Relaxed structures from a DFT study of interstitial H inside the layer in free-standing monolayer 2H-MoSe2

They can include metastable forms and reference structures, such as a clean host or a free molecule. Learned potentials proposed many of the starting structures, and made any amorphous part.

A slab (HMo36Se72, charge +2, net moment 1 μB), relaxed in r2SCAN+rVV10:
109
Lattice="19.822 0 0 -9.911 17.1663 0 0 0 19" pbc="T T F"
Se 0.033 1.929 7.819
Se 3.313 1.908 7.835
Se 6.609 1.908 7.835
Se 9.913 1.909 7.838
Se 13.209 1.907 7.839
Se 16.488 1.928 7.823
Se -1.652 4.763 7.837
Se 1.655 4.776 7.837
Se 4.96 4.772 7.837
Se 8.26 4.766 7.836
Se 11.559 4.77 7.84
Se 14.862 4.774 7.84
Se -3.306 7.625 7.842
Se 0.001 7.627 7.843
Se 3.305 7.629 7.837
Se 6.605 7.63 7.836
Se 9.912 7.63 7.836
Se 13.214 7.628 7.837
Se -4.953 10.491 7.839
Se -1.65 10.487 7.839
Se 1.651 10.491 7.841
Se 4.956 10.49 7.837
Se 8.259 10.484 7.837
Se 11.561 10.488 7.835
Se 6.603 13.344 7.837
Se 9.915 13.344 7.834
Se -6.61 13.351 7.838
Se -3.305 13.352 7.837
Se 0.005 13.354 7.839
Se 3.309 13.352 7.842
Se -8.266 16.216 7.833
Se -4.957 16.216 7.839
Se -1.649 16.211 7.839
Se 1.656 16.216 7.843
Se 4.965 16.218 7.836
Se 8.262 16.176 7.819
Mo 0.001 0.003 9.498
Mo 3.295 0.001 9.496
Mo 6.61 0.004 9.497
Mo 9.911 0.005 9.499
Mo 13.226 0.002 9.501
Mo 16.523 0 9.501
H 18.174 0.957 9.501
Mo -1.65 2.862 9.502
Mo 1.669 2.871 9.498
Mo 4.959 2.862 9.496
Mo 8.259 2.858 9.497
Mo 11.563 2.861 9.5
Mo 14.852 2.87 9.503
Mo -0.002 5.714 9.501
Mo 3.305 5.723 9.498
Mo 6.613 5.724 9.496
Mo 9.907 5.725 9.497
Mo 13.212 5.723 9.5
Mo 16.521 5.713 9.502
Mo -1.653 8.579 9.5
Mo 1.657 8.582 9.499
Mo 4.954 8.585 9.497
Mo 8.259 8.577 9.496
Mo 11.565 8.583 9.497
Mo 14.861 8.582 9.499
Mo -3.3 11.445 9.498
Mo -0.002 11.447 9.499
Mo 3.307 11.441 9.499
Mo 6.608 11.441 9.497
Mo 9.911 11.442 9.496
Mo 13.211 11.44 9.496
Mo -4.958 14.307 9.496
Mo -1.651 14.302 9.498
Mo 1.658 14.307 9.5
Mo 4.963 14.313 9.5
Mo 8.261 14.287 9.497
Mo 11.557 14.311 9.496
Se 0.035 1.928 11.181
Se 3.314 1.907 11.159
Se 6.608 1.908 11.158
Se 9.91 1.909 11.16
Se 13.207 1.907 11.163
Se 16.488 1.926 11.181
Se -1.652 4.764 11.166
Se 1.658 4.775 11.161
Se 4.961 4.771 11.156
Se 8.259 4.766 11.157
Se 11.557 4.771 11.158
Se 14.86 4.776 11.163
Se -3.307 7.627 11.158
Se 0.002 7.628 11.158
Se 3.307 7.629 11.159
Se 6.606 7.629 11.157
Se 9.912 7.631 11.157
Se 13.212 7.63 11.16
Se -4.955 10.492 11.156
Se -1.651 10.488 11.159
Se 1.651 10.491 11.158
Se 4.958 10.489 11.159
Se 8.26 10.484 11.156
Se 11.561 10.489 11.157
Se 6.605 13.343 11.159
Se 9.915 13.343 11.158
Se -6.61 13.351 11.154
Se -3.306 13.353 11.158
Se 0.004 13.354 11.159
Se 3.31 13.351 11.158
Se -8.264 16.214 11.161
Se -4.957 16.215 11.154
Se -1.651 16.211 11.157
Se 1.655 16.216 11.158
Se 4.965 16.217 11.165
Se 8.263 16.173 11.178

A slab (HMo36Se72, charge +1), relaxed in r2SCAN+rVV10:
109
Lattice="19.822 0 0 -9.911 17.1663 0 0 0 19" pbc="T T F"
Se 0.032 1.928 7.82
Se 3.314 1.911 7.836
Se 6.612 1.909 7.836
Se 9.912 1.908 7.84
Se 13.208 1.911 7.842
Se 16.489 1.927 7.824
Se -1.652 4.765 7.841
Se 1.659 4.776 7.839
Se 4.96 4.771 7.838
Se 8.26 4.769 7.838
Se 11.561 4.77 7.841
Se 14.86 4.774 7.843
Se -3.304 7.624 7.844
Se 0 7.626 7.844
Se 3.306 7.631 7.84
Se 6.608 7.629 7.838
Se 9.91 7.628 7.839
Se 13.213 7.629 7.84
Se -4.956 10.488 7.839
Se -1.651 10.488 7.841
Se 1.653 10.49 7.842
Se 4.955 10.487 7.84
Se 8.258 10.485 7.837
Se 11.563 10.486 7.836
Se 6.604 13.342 7.838
Se 9.913 13.341 7.835
Se -6.61 13.352 7.837
Se -3.303 13.351 7.838
Se 0.004 13.352 7.841
Se 3.308 13.353 7.843
Se -8.263 16.215 7.834
Se -4.957 16.214 7.837
Se -1.649 16.214 7.839
Se 1.658 16.215 7.843
Se 4.963 16.216 7.841
Se 8.262 16.177 7.819
Mo 0.002 0.001 9.498
Mo 3.298 0.004 9.494
Mo 6.608 0.002 9.495
Mo 9.914 0.002 9.499
Mo 13.224 0.005 9.502
Mo 16.524 0 9.5
H 18.175 0.957 9.501
Mo -1.65 2.862 9.502
Mo 1.668 2.869 9.498
Mo 4.962 2.862 9.495
Mo 8.26 2.862 9.497
Mo 11.561 2.863 9.501
Mo 14.855 2.868 9.504
Mo 0.001 5.714 9.502
Mo 3.309 5.725 9.498
Mo 6.61 5.722 9.497
Mo 9.91 5.722 9.498
Mo 13.211 5.725 9.501
Mo 16.518 5.714 9.503
Mo -1.652 8.579 9.5
Mo 1.654 8.58 9.5
Mo 4.957 8.582 9.498
Mo 8.259 8.581 9.497
Mo 11.561 8.582 9.497
Mo 14.864 8.58 9.499
Mo -3.304 11.443 9.497
Mo 0.001 11.443 9.499
Mo 3.307 11.445 9.5
Mo 6.608 11.439 9.498
Mo 9.911 11.438 9.495
Mo 13.211 11.443 9.495
Mo -4.958 14.306 9.494
Mo -1.651 14.306 9.496
Mo 1.657 14.307 9.5
Mo 4.964 14.308 9.5
Mo 8.26 14.29 9.496
Mo 11.557 14.308 9.494
Se 0.036 1.926 11.178
Se 3.316 1.909 11.156
Se 6.611 1.907 11.155
Se 9.908 1.908 11.158
Se 13.206 1.91 11.162
Se 16.49 1.925 11.181
Se -1.651 4.765 11.164
Se 1.662 4.775 11.159
Se 4.961 4.769 11.155
Se 8.259 4.769 11.156
Se 11.558 4.771 11.159
Se 14.859 4.775 11.162
Se -3.305 7.627 11.158
Se 0 7.627 11.158
Se 3.307 7.63 11.158
Se 6.609 7.628 11.156
Se 9.91 7.629 11.156
Se 13.211 7.632 11.158
Se -4.958 10.491 11.154
Se -1.652 10.49 11.156
Se 1.653 10.49 11.157
Se 4.956 10.487 11.157
Se 8.26 10.486 11.156
Se 11.563 10.488 11.155
Se 6.608 13.341 11.158
Se 9.915 13.341 11.154
Se -6.61 13.353 11.151
Se -3.305 13.352 11.153
Se 0.001 13.353 11.156
Se 3.308 13.353 11.157
Se -8.26 16.213 11.156
Se -4.957 16.213 11.151
Se -1.652 16.213 11.154
Se 1.656 16.215 11.157
Se 4.963 16.215 11.16
Se 8.264 16.174 11.177

A slab (HMo36Se72, net moment 1 μB), relaxed in r2SCAN+rVV10:
109
Lattice="19.822 0 0 -9.911 17.1663 0 0 0 19" pbc="T T F"
Se -0.011 1.914 7.846
Se 3.29 1.908 7.845
Se 6.605 1.908 7.843
Se 9.917 1.908 7.843
Se 13.231 1.908 7.844
Se 16.532 1.913 7.847
Se -1.65 4.845 7.795
Se 1.643 4.777 7.845
Se 4.95 4.765 7.845
Se 8.261 4.762 7.843
Se 11.571 4.764 7.845
Se 14.878 4.777 7.845
Se 3.301 7.63 7.842
Se 6.607 7.619 7.843
Se 9.915 7.619 7.843
Se 13.22 7.63 7.842
Se -3.305 7.656 7.843
Se 0.005 7.656 7.844
Se -4.955 10.502 7.842
Se -1.65 10.509 7.841
Se 1.654 10.502 7.842
Se 4.953 10.479 7.842
Se 8.261 10.472 7.842
Se 11.569 10.479 7.842
Se 6.601 13.321 7.841
Se 9.921 13.321 7.842
Se -6.609 13.353 7.843
Se -3.303 13.362 7.843
Se 0.003 13.362 7.842
Se 3.308 13.353 7.843
Se 8.26 16.126 7.808
Se -8.266 16.207 7.833
Se -4.962 16.217 7.845
Se -1.65 16.219 7.843
Se 1.661 16.217 7.845
Se 4.965 16.207 7.833
Mo 6.605 0.004 9.5
Mo 9.916 0.004 9.5
H 18.174 0.837 9.499
Mo 1.647 2.873 9.5
Mo 4.95 2.857 9.5
Mo 8.261 2.858 9.5
Mo 11.571 2.857 9.5
Mo 14.874 2.872 9.5
Mo -1.652 3.025 9.5
Mo -3.291 5.749 9.5
Mo -0.01 5.749 9.5
Mo 3.298 5.725 9.5
Mo 6.607 5.714 9.5
Mo 9.914 5.714 9.5
Mo 13.224 5.725 9.5
Mo -4.957 8.599 9.5
Mo -1.65 8.607 9.5
Mo 1.657 8.599 9.5
Mo 4.955 8.575 9.5
Mo 8.261 8.57 9.5
Mo 11.567 8.575 9.5
Mo -6.608 11.446 9.5
Mo 3.308 11.446 9.5
Mo 6.606 11.422 9.5
Mo 9.916 11.422 9.5
Mo -3.303 11.457 9.5
Mo 0.003 11.457 9.5
Mo -4.958 14.31 9.5
Mo -1.65 14.314 9.5
Mo 1.657 14.31 9.5
Mo 4.963 14.302 9.5
Mo 8.261 14.256 9.5
Mo 11.559 14.301 9.5
Mo 6.632 17.105 9.5
Mo 9.889 17.104 9.5
Mo -6.624 17.163 9.5
Mo 3.323 17.163 9.5
Se -0.011 1.914 11.153
Se 3.29 1.908 11.156
Se 6.605 1.908 11.158
Se 9.917 1.908 11.158
Se 13.231 1.908 11.156
Se 16.532 1.913 11.153
Se -1.65 4.844 11.205
Se 1.643 4.777 11.155
Se 4.95 4.765 11.156
Se 8.261 4.762 11.158
Se 11.572 4.764 11.156
Se 14.878 4.777 11.155
Se 3.301 7.63 11.158
Se 6.607 7.619 11.157
Se 9.915 7.619 11.158
Se 13.22 7.63 11.158
Se -3.305 7.655 11.157
Se 0.004 7.655 11.157
Se -4.955 10.502 11.159
Se -1.65 10.509 11.159
Se 1.654 10.502 11.159
Se 4.953 10.479 11.158
Se 8.261 10.472 11.158
Se 11.569 10.479 11.158
Se 6.601 13.321 11.159
Se 9.92 13.321 11.158
Se -6.609 13.353 11.157
Se -3.303 13.362 11.158
Se 0.003 13.362 11.158
Se 3.308 13.353 11.157
Se 8.26 16.126 11.191
Se -8.266 16.207 11.167
Se -4.962 16.217 11.155
Se -1.65 16.22 11.157
Se 1.661 16.217 11.155
Se 4.966 16.207 11.167

A slab (HMo36Se72, charge +1), relaxed in HSE06:
109
Lattice="19.6876 0 0 -9.8438 17.05 0 0 0 19" pbc="T T F"
Se 0.031 1.911 7.832
Se 3.291 1.897 7.849
Se 6.566 1.896 7.849
Se 9.841 1.896 7.847
Se 13.116 1.897 7.846
Se 16.378 1.912 7.831
Se -1.639 4.734 7.843
Se 1.649 4.742 7.847
Se 4.926 4.738 7.849
Se 8.204 4.737 7.848
Se 11.482 4.738 7.848
Se 14.76 4.743 7.846
Se -3.281 7.576 7.849
Se 0.002 7.576 7.849
Se 3.285 7.579 7.847
Se 6.565 7.577 7.848
Se 9.844 7.578 7.848
Se 13.124 7.58 7.847
Se -4.922 10.42 7.85
Se -1.64 10.419 7.849
Se 1.643 10.419 7.848
Se 4.923 10.417 7.847
Se 8.205 10.416 7.848
Se 11.486 10.417 7.848
Se 0.001 13.262 7.849
Se 3.284 13.262 7.849
Se 6.562 13.252 7.847
Se 9.848 13.252 7.849
Se -8.204 16.104 7.846
Se 1.642 16.104 7.849
Se 4.924 16.103 7.843
Se 8.204 16.068 7.831
Se -6.564 13.262 7.852
Se -3.282 13.262 7.85
Se -4.924 16.105 7.852
Se -1.641 16.104 7.85
Mo 3.275 0.004 9.501
Mo 6.562 0.003 9.501
Mo 9.845 0.003 9.499
Mo 13.132 0.003 9.499
H 18.047 0.947 9.501
Mo -1.64 2.847 9.499
Mo 1.655 2.849 9.5
Mo 4.927 2.843 9.501
Mo 8.204 2.843 9.5
Mo 11.481 2.843 9.499
Mo 14.753 2.849 9.498
Mo 0 5.676 9.499
Mo 3.286 5.687 9.499
Mo 6.565 5.684 9.5
Mo 9.844 5.684 9.499
Mo 13.123 5.687 9.498
Mo 16.408 5.676 9.498
Mo -4.923 8.523 9.499
Mo -1.639 8.522 9.498
Mo 1.644 8.523 9.498
Mo 4.924 8.524 9.499
Mo 8.204 8.524 9.499
Mo 11.485 8.525 9.5
Mo -3.281 11.367 9.5
Mo 0.002 11.366 9.499
Mo 3.285 11.366 9.498
Mo 6.563 11.362 9.499
Mo 9.846 11.362 9.5
Mo 13.123 11.366 9.501
Mo -4.923 14.21 9.501
Mo -1.64 14.209 9.5
Mo 1.644 14.21 9.499
Mo 4.928 14.212 9.499
Mo 8.204 14.194 9.5
Mo 11.48 14.213 9.501
Mo -9.84 17.047 9.501
Mo 6.559 17.048 9.499
Se 11.482 4.738 11.15
Se -3.28 7.575 11.148
Se 0.002 7.576 11.148
Se -4.921 10.419 11.15
Se -1.639 10.418 11.149
Se 1.643 10.419 11.148
Se 0.002 13.261 11.149
Se 3.284 13.262 11.148
Se 1.643 16.104 11.148
Se 0.03 1.912 11.169
Se 3.291 1.898 11.153
Se 6.566 1.896 11.153
Se 9.842 1.896 11.151
Se 13.116 1.897 11.151
Se 16.377 1.912 11.167
Se -1.64 4.735 11.154
Se 1.648 4.744 11.152
Se 4.926 4.739 11.151
Se 8.204 4.738 11.151
Se 14.76 4.743 11.15
Se 3.285 7.58 11.151
Se 6.565 7.578 11.151
Se 9.844 7.577 11.151
Se 13.124 7.579 11.151
Se 4.923 10.417 11.151
Se 8.204 10.415 11.151
Se 11.486 10.416 11.152
Se -6.564 13.262 11.151
Se -3.28 13.261 11.151
Se 6.56 13.252 11.152
Se 9.847 13.252 11.153
Se -8.204 16.104 11.157
Se -4.923 16.105 11.151
Se -1.64 16.104 11.15
Se 4.923 16.103 11.154
Se 8.203 16.068 11.169

A slab (HMo36Se72, charge -1, net moment 2 μB), relaxed in r2SCAN+rVV10:
109
Lattice="19.822 0 0 -9.911 17.1663 0 0 0 19" pbc="T T F"
Se 3.294 1.904 7.846
Se 6.605 1.906 7.844
Se 9.914 1.906 7.844
Se 13.225 1.904 7.846
Se -1.652 4.844 7.793
Se 1.642 4.775 7.848
Se 4.949 4.764 7.846
Se 8.259 4.765 7.844
Se 11.57 4.764 7.846
Se 14.876 4.776 7.847
Se 3.3 7.63 7.843
Se 6.606 7.623 7.844
Se 9.913 7.623 7.844
Se 13.218 7.63 7.844
Se -3.305 7.654 7.845
Se 0.003 7.654 7.844
Se -4.953 10.499 7.84
Se -1.651 10.506 7.841
Se 1.651 10.499 7.841
Se 4.951 10.484 7.843
Se 8.259 10.481 7.844
Se 11.568 10.484 7.843
Se -6.603 13.348 7.844
Se 3.3 13.348 7.843
Se 6.6 13.335 7.846
Se 9.919 13.335 7.845
Se -3.302 13.357 7.842
Se -0.001 13.357 7.842
Se -8.243 16.195 7.816
Se -4.955 16.213 7.845
Se -1.651 16.214 7.841
Se 1.652 16.213 7.845
Se 4.939 16.195 7.815
Se 8.259 16.152 7.821
Se -0.016 1.914 7.854
Se 16.533 1.915 7.853
Mo 9.908 -0.001 9.5
H 18.156 0.75 9.5
Mo 1.654 2.869 9.5
Mo 4.95 2.856 9.5
Mo 8.259 2.859 9.5
Mo 11.568 2.856 9.5
Mo 14.865 2.87 9.5
Mo -1.652 3.032 9.5
Mo -3.287 5.749 9.5
Mo -0.016 5.749 9.5
Mo 3.299 5.725 9.5
Mo 6.604 5.717 9.5
Mo 9.914 5.717 9.5
Mo 13.22 5.726 9.5
Mo -4.958 8.599 9.5
Mo -1.651 8.606 9.5
Mo 1.654 8.599 9.5
Mo 4.954 8.578 9.5
Mo 8.259 8.575 9.5
Mo 11.564 8.578 9.5
Mo -6.602 11.442 9.5
Mo 3.3 11.442 9.5
Mo 6.604 11.431 9.5
Mo 9.915 11.43 9.5
Mo -3.304 11.453 9.5
Mo 0.001 11.453 9.5
Mo -8.251 14.302 9.5
Mo -4.952 14.305 9.5
Mo -1.651 14.31 9.5
Mo 1.649 14.305 9.5
Mo 4.947 14.303 9.5
Mo 8.26 14.267 9.5
Mo -9.86 17.108 9.5
Mo 6.556 17.108 9.5
Mo -6.615 17.154 9.5
Mo -3.3 17.164 9.5
Mo 3.313 17.154 9.5
Se -0.016 1.914 11.146
Se 16.533 1.915 11.147
Se 3.294 1.904 11.154
Se 6.605 1.906 11.155
Se 9.914 1.906 11.155
Se 13.225 1.904 11.154
Se -1.652 4.844 11.207
Se 1.642 4.775 11.152
Se 4.949 4.764 11.154
Se 8.259 4.764 11.155
Se 11.57 4.764 11.154
Se 14.876 4.776 11.153
Se 3.3 7.63 11.156
Se 6.606 7.623 11.156
Se 9.913 7.623 11.156
Se 13.218 7.631 11.156
Se -3.305 7.654 11.155
Se 0.003 7.654 11.155
Se -4.953 10.499 11.159
Se -1.651 10.506 11.158
Se 1.651 10.499 11.159
Se 4.951 10.484 11.156
Se 8.259 10.481 11.155
Se 11.568 10.484 11.156
Se -6.603 13.348 11.156
Se 3.3 13.348 11.156
Se 6.6 13.335 11.154
Se 9.919 13.335 11.154
Se -3.302 13.357 11.157
Se -0.001 13.357 11.158
Se -8.243 16.195 11.183
Se -4.955 16.213 11.154
Se -1.651 16.214 11.158
Se 1.652 16.213 11.154
Se 4.939 16.195 11.184
Se 8.259 16.152 11.178

A slab (HMo36Se72, charge -1), relaxed in r2SCAN+rVV10:
109
Lattice="19.822 0 0 -9.911 17.1663 0 0 0 19" pbc="T T F"
Se 0.032 1.926 7.838
Se 3.32 1.904 7.847
Se 6.615 1.906 7.844
Se 9.914 1.903 7.843
Se 13.219 1.898 7.848
Se -1.644 4.802 7.818
Se 1.657 4.783 7.848
Se 4.959 4.77 7.845
Se 8.264 4.768 7.844
Se 11.568 4.764 7.846
Se 14.872 4.765 7.846
Se -3.303 7.632 7.849
Se 0.002 7.641 7.843
Se 3.306 7.635 7.845
Se 6.61 7.632 7.843
Se 9.914 7.629 7.842
Se 13.217 7.629 7.843
Se -4.954 10.489 7.841
Se -1.653 10.492 7.843
Se 1.647 10.492 7.841
Se 4.954 10.493 7.842
Se 8.258 10.495 7.844
Se 11.565 10.49 7.841
Se -6.603 13.349 7.846
Se -3.301 13.347 7.842
Se -0.005 13.347 7.84
Se 3.291 13.341 7.843
Se 6.601 13.359 7.847
Se 9.912 13.355 7.843
Se -8.225 16.201 7.815
Se -4.943 16.208 7.841
Se -1.652 16.207 7.84
Se 1.638 16.206 7.844
Se 4.893 16.176 7.78
Se 16.528 1.913 7.86
Se 8.27 16.217 7.857
Mo 0.124 0.024 9.499
H 17.82 0.749 9.5
Mo 1.674 2.873 9.5
Mo 4.967 2.862 9.499
Mo 8.266 2.86 9.499
Mo 11.565 2.853 9.5
Mo 14.86 2.866 9.501
Mo -1.569 2.955 9.501
Mo -3.292 5.721 9.502
Mo -0.013 5.741 9.501
Mo 3.311 5.73 9.5
Mo 6.612 5.723 9.499
Mo 9.916 5.723 9.499
Mo 13.218 5.724 9.5
Mo -4.957 8.587 9.5
Mo -1.649 8.591 9.501
Mo 1.652 8.593 9.501
Mo 4.96 8.588 9.499
Mo 8.263 8.585 9.498
Mo 11.564 8.583 9.499
Mo -6.604 11.439 9.499
Mo -3.305 11.442 9.5
Mo -0.002 11.445 9.5
Mo 3.296 11.438 9.5
Mo 6.602 11.448 9.498
Mo 9.915 11.444 9.498
Mo -8.254 14.314 9.498
Mo -4.946 14.302 9.499
Mo -1.651 14.301 9.5
Mo 1.641 14.298 9.5
Mo 4.933 14.308 9.499
Mo 8.261 14.295 9.498
Mo -6.597 17.143 9.499
Mo 3.296 17.144 9.5
Mo 6.461 17.08 9.5
Mo -3.294 17.16 9.499
Mo -0.008 17.161 9.5
Se 16.528 1.912 11.142
Se 8.271 16.216 11.141
Se 0.033 1.924 11.163
Se 3.32 1.903 11.152
Se 6.615 1.905 11.154
Se 9.913 1.903 11.157
Se 13.218 1.897 11.153
Se -1.644 4.802 11.186
Se 1.659 4.783 11.154
Se 4.96 4.77 11.155
Se 8.264 4.769 11.155
Se 11.567 4.764 11.154
Se 14.871 4.766 11.156
Se -3.304 7.633 11.153
Se 0.003 7.641 11.159
Se 3.307 7.635 11.155
Se 6.611 7.632 11.154
Se 9.913 7.63 11.155
Se 13.216 7.63 11.157
Se -4.955 10.49 11.158
Se -1.653 10.493 11.158
Se 1.648 10.492 11.16
Se 4.955 10.493 11.156
Se 8.259 10.496 11.152
Se 11.564 10.491 11.155
Se -6.604 13.349 11.151
Se -3.302 13.348 11.157
Se -0.006 13.348 11.16
Se 3.292 13.341 11.156
Se 6.602 13.358 11.151
Se 9.912 13.355 11.153
Se -8.225 16.2 11.183
Se -4.943 16.207 11.157
Se -1.652 16.207 11.159
Se 1.638 16.206 11.156
Se 4.893 16.175 11.22

A slab (HMo36Se72, charge -1, net moment 2 μB), relaxed in HSE06:
109
Lattice="19.6876 0 0 -9.8438 17.05 0 0 0 19" pbc="T T F"
Se -1.643 4.809 7.8
Se 13.127 7.582 7.85
Se -4.913 10.422 7.848
Se -1.634 10.428 7.848
Se 1.643 10.424 7.849
Se 11.491 10.415 7.85
Se -6.542 13.246 7.85
Se -3.269 13.259 7.848
Se 0.004 13.261 7.848
Se -8.139 16.061 7.799
Se -1.633 16.1 7.848
Se 4.892 16.083 7.81
Se -0.029 1.876 7.878
Se 3.273 1.884 7.854
Se 6.562 1.891 7.85
Se 9.842 1.893 7.85
Se 13.123 1.893 7.854
Se 16.393 1.911 7.856
Se 1.629 4.731 7.854
Se 4.914 4.73 7.854
Se 8.201 4.734 7.851
Se 11.486 4.736 7.853
Se 14.768 4.749 7.854
Se -3.282 7.6 7.85
Se 0.005 7.596 7.852
Se 3.279 7.575 7.85
Se 6.561 7.574 7.851
Se 9.844 7.575 7.851
Se 4.921 10.415 7.85
Se 8.205 10.418 7.853
Se 3.28 13.257 7.851
Se 6.562 13.257 7.854
Se 9.858 13.253 7.854
Se -4.902 16.095 7.851
Se 1.638 16.101 7.852
Se 8.212 16.078 7.855
Mo 9.843 -0.001 9.5
H 17.816 0.801 9.5
Mo 1.643 2.841 9.5
Mo 4.92 2.831 9.5
Mo 8.201 2.84 9.5
Mo 11.48 2.838 9.5
Mo 14.747 2.859 9.5
Mo -1.658 3.008 9.5
Mo -3.272 5.712 9.5
Mo -0.012 5.705 9.5
Mo 3.273 5.683 9.5
Mo 6.559 5.679 9.5
Mo 9.842 5.681 9.5
Mo 13.126 5.693 9.5
Mo -4.922 8.537 9.5
Mo -1.637 8.542 9.5
Mo 1.646 8.536 9.5
Mo 4.921 8.521 9.5
Mo 8.203 8.521 9.5
Mo 11.486 8.523 9.5
Mo -6.55 11.357 9.5
Mo -3.273 11.369 9.5
Mo 0.005 11.371 9.5
Mo 3.282 11.363 9.5
Mo 6.559 11.361 9.5
Mo 9.855 11.359 9.5
Mo -8.171 14.199 9.5
Mo -4.904 14.199 9.5
Mo -1.633 14.207 9.5
Mo 1.639 14.205 9.5
Mo 4.913 14.212 9.5
Mo 8.211 14.18 9.5
Mo -9.707 16.949 9.5
Mo -6.548 17.025 9.5
Mo -3.268 17.046 9.5
Mo 3.282 17.038 9.5
Mo 6.476 16.998 9.5
Se -0.029 1.875 11.122
Se 3.273 1.884 11.146
Se 6.561 1.891 11.15
Se 13.123 1.893 11.147
Se 16.393 1.911 11.144
Se 1.63 4.731 11.146
Se 4.914 4.729 11.146
Se 8.201 4.734 11.149
Se 11.486 4.736 11.147
Se 14.768 4.749 11.147
Se 0.005 7.596 11.149
Se 3.279 7.575 11.15
Se 6.561 7.574 11.149
Se 9.843 7.575 11.149
Se 8.205 10.418 11.147
Se 3.28 13.257 11.149
Se 6.562 13.257 11.146
Se 9.858 13.253 11.146
Se -4.902 16.095 11.149
Se 1.638 16.101 11.149
Se 8.212 16.078 11.145
Se 9.842 1.893 11.15
Se -1.643 4.809 11.201
Se -3.282 7.6 11.15
Se 13.127 7.582 11.151
Se -4.913 10.423 11.153
Se -1.634 10.428 11.153
Se 1.644 10.424 11.152
Se 4.922 10.415 11.15
Se 11.491 10.415 11.15
Se -6.542 13.246 11.15
Se -3.269 13.259 11.153
Se 0.004 13.262 11.152
Se -8.139 16.061 11.2
Se -1.633 16.1 11.152
Se 4.892 16.083 11.191

A slab (HMo36Se72, charge -1), relaxed in HSE06:
109
Lattice="19.6876 0 0 -9.8438 17.05 0 0 0 19" pbc="T T F"
Se -1.628 4.775 7.819
Se 0.003 7.592 7.847
Se -4.923 10.419 7.85
Se -1.645 10.42 7.848
Se 1.633 10.418 7.848
Se -3.283 13.256 7.849
Se -0.013 13.253 7.847
Se -8.163 16.093 7.821
Se -4.908 16.097 7.849
Se -1.645 16.096 7.849
Se 4.832 16.05 7.776
Se 0.039 1.917 7.851
Se 3.304 1.892 7.855
Se 6.573 1.894 7.852
Se 9.846 1.891 7.85
Se 13.13 1.881 7.857
Se 16.424 1.887 7.879
Se 4.93 4.74 7.853
Se 8.211 4.738 7.853
Se 11.493 4.731 7.855
Se 14.774 4.73 7.85
Se 1.651 4.756 7.854
Se -3.281 7.58 7.855
Se 3.287 7.586 7.852
Se 6.569 7.583 7.853
Se 9.848 7.58 7.853
Se 13.127 7.577 7.851
Se 4.921 10.423 7.85
Se 8.204 10.429 7.857
Se 11.485 10.422 7.852
Se 3.259 13.243 7.851
Se -6.561 13.26 7.857
Se 6.555 13.272 7.859
Se 9.843 13.272 7.853
Se 1.614 16.091 7.851
Se 8.206 16.122 7.882
Mo 0.137 0.031 9.5
H 17.629 0.708 9.502
Mo 4.939 2.845 9.501
Mo 8.212 2.842 9.501
Mo 11.486 2.831 9.501
Mo 14.759 2.847 9.5
Mo -1.546 2.943 9.498
Mo 1.671 2.86 9.5
Mo -3.269 5.681 9.499
Mo -0.008 5.709 9.499
Mo 3.293 5.696 9.5
Mo 6.571 5.687 9.501
Mo 9.851 5.685 9.502
Mo 13.134 5.684 9.501
Mo -4.924 8.528 9.5
Mo -1.638 8.533 9.499
Mo 1.641 8.533 9.5
Mo 4.927 8.532 9.501
Mo 8.209 8.53 9.502
Mo 11.487 8.526 9.502
Mo -6.56 11.363 9.502
Mo -3.284 11.364 9.5
Mo -0.007 11.365 9.5
Mo 3.271 11.355 9.501
Mo 6.555 11.373 9.502
Mo 9.85 11.374 9.502
Mo -8.199 14.22 9.502
Mo -4.914 14.206 9.501
Mo -1.646 14.202 9.5
Mo 1.619 14.195 9.5
Mo 4.885 14.205 9.501
Mo 8.205 14.2 9.502
Mo 6.371 16.94 9.5
Mo -6.544 17.028 9.501
Mo -3.274 17.045 9.501
Mo -0.015 17.045 9.501
Mo 3.259 17.019 9.5
Se 0.038 1.918 11.148
Se 3.303 1.893 11.146
Se 6.572 1.894 11.15
Se 13.131 1.881 11.143
Se 16.425 1.887 11.119
Se 4.929 4.74 11.149
Se 8.211 4.737 11.15
Se 11.494 4.731 11.147
Se 14.775 4.73 11.149
Se 1.65 4.756 11.145
Se -3.28 7.579 11.144
Se 3.286 7.586 11.149
Se 6.568 7.583 11.15
Se 8.204 10.429 11.148
Se 3.259 13.243 11.15
Se -6.561 13.26 11.146
Se 6.554 13.272 11.145
Se 1.614 16.091 11.15
Se 8.205 16.124 11.12
Se 9.847 1.89 11.152
Se -1.628 4.774 11.177
Se 0.003 7.592 11.151
Se 9.848 7.58 11.151
Se 13.129 7.577 11.151
Se -4.922 10.418 11.152
Se -1.645 10.42 11.151
Se 1.633 10.418 11.152
Se 4.92 10.423 11.152
Se 11.486 10.422 11.152
Se -3.283 13.256 11.152
Se -0.013 13.253 11.154
Se 9.843 13.272 11.152
Se -8.164 16.094 11.181
Se -4.908 16.097 11.153
Se -1.645 16.096 11.153
Se 4.832 16.051 11.224
